Relaxed structures: AlP0.25Sb0.75/In0.25Ga0.75Sb on GaSb(110)

Each layer is strained to the substrate's lattice, and an alloy is one quasirandom cell.

A superlattice of the two layers (Al32Ga24In8P8Sb56), relaxed in r2SCAN:
128
Lattice="8.6394 0 0 0 12.218 0 0 0 34.5027" pbc="T T T"
P 2.125 4.51 1.031
Al 4.132 5.918 1.035
Al 0.172 5.962 0.978
Sb 6.503 10.776 0.966
Al 4.148 12.093 0.952
Al 0.161 0.009 1.147
Sb 6.501 4.543 1.073
P 2.126 10.762 1.116
Al 2.032 3.006 2.948
Sb 4.274 1.497 3.039
Sb 0.085 7.696 3.019
Sb 4.23 7.696 3.033
Al 6.478 9.117 3.016
P 0.104 1.475 3.078
Al 6.666 2.811 3.088
Al 2.155 9.41 3.135
Al 0.179 0.016 5.04
Sb 6.51 4.545 5.134
Sb 2.143 4.554 5.134
Al 4.303 6.103 5.137
Sb 6.504 10.735 5.133
Al 0.027 6.139 5.156
P 2.131 10.752 5.175
Al 4.142 12.112 5.154
Sb 0.076 1.506 7.27
Sb 4.244 1.497 7.285
Al 6.482 2.967 7.266
Sb 0.083 7.687 7.3
Sb 4.243 7.68 7.291
Al 6.499 9.143 7.286
Al 2.138 9.418 7.261
Al 2.156 3.163 7.401
P 2.133 10.748 9.345
P 2.136 4.546 9.374
Sb 6.505 4.556 9.382
Al 0.179 5.998 9.37
Al 4.141 5.971 9.382
Sb 6.508 10.75 9.385
Al 4.162 12.082 9.374
Al 0.162 12.206 9.458
Al 2.032 3.02 11.276
P 0.111 1.481 11.369
Sb 4.272 1.511 11.443
Al 6.671 2.815 11.404
Sb 0.096 7.68 11.448
Sb 4.232 7.696 11.417
Al 6.488 9.1 11.439
Al 2.157 9.408 11.385
Al 0.17 0.034 13.341
Sb 6.513 4.54 13.449
P 2.133 10.769 13.407
Sb 2.142 4.529 13.478
Al 4.311 6.053 13.49
Sb 6.511 10.764 13.522
Al 0.023 6.113 13.59
Al 4.155 12.116 13.556
Al 2.165 9.301 15.369
Sb 0.021 1.559 15.538
Al 6.467 3.042 15.619
Sb 4.289 7.67 15.599
Sb 4.312 1.473 15.729
Al 2.183 3.065 15.691
Sb 0.034 7.716 15.698
Al 6.47 9.18 15.667
Sb 6.477 4.655 17.737
Sb 2.253 10.633 17.677
Sb 2.163 4.676 17.811
Ga 4.322 6.197 17.831
In 8.617 12.184 17.831
Ga 8.637 6.184 17.873
Sb 6.384 10.551 17.935
Ga 4.334 12.184 17.904
Sb 4.322 1.366 20.132
In 2.179 3.109 20.127
In 6.455 3.133 20.091
Sb 4.394 7.531 20.133
Sb 8.549 7.553 20.143
In 2.163 9.17 20.066
Sb 8.631 1.439 20.186
Ga 6.457 9.143 20.18
Ga 8.618 0.002 22.387
Sb 6.464 4.649 22.431
Sb 2.168 4.664 22.438
Ga 8.627 6.148 22.397
Ga 4.323 6.151 22.386
Sb 2.153 10.734 22.406
Sb 6.474 10.665 22.374
Ga 4.33 12.213 22.39
Sb 8.628 1.619 24.481
Ga 6.458 3.092 24.54
Sb 4.311 7.656 24.548
Ga 2.167 9.175 24.538
Sb 4.328 1.54 24.554
Ga 2.177 3.095 24.558
Sb 8.637 7.679 24.557
Ga 6.461 9.16 24.552
Sb 2.153 4.633 26.718
Sb 6.478 4.622 26.679
Ga 4.325 6.138 26.729
Ga 8.627 6.145 26.717
Sb 2.234 10.656 26.706
Ga 4.334 12.2 26.709
In 8.614 0.024 26.77
Sb 6.396 10.586 26.766
Sb 4.325 1.347 28.967
In 6.446 3.127 29.044
Sb 4.402 7.52 29.005
Sb 8.543 7.556 28.966
Ga 6.454 9.155 29.002
In 2.183 3.09 29.06
In 2.168 9.157 29.072
Sb 8.624 1.434 29.164
Ga 8.634 6.176 31.221
Sb 6.468 10.626 31.235
Ga 4.323 12.206 31.225
Sb 2.167 4.692 31.344
Ga 4.318 6.2 31.289
Ga 8.625 12.185 31.341
Sb 6.464 4.66 31.378
Sb 2.163 10.715 31.411
Sb 4.266 1.549 33.368
Ga 6.474 3.016 33.447
Sb 0.055 7.654 33.415
Ga 6.492 9.118 33.426
Sb 0.04 1.552 33.469
Ga 2.149 3.175 33.51
Sb 4.262 7.663 33.49
Ga 2.141 9.295 33.655
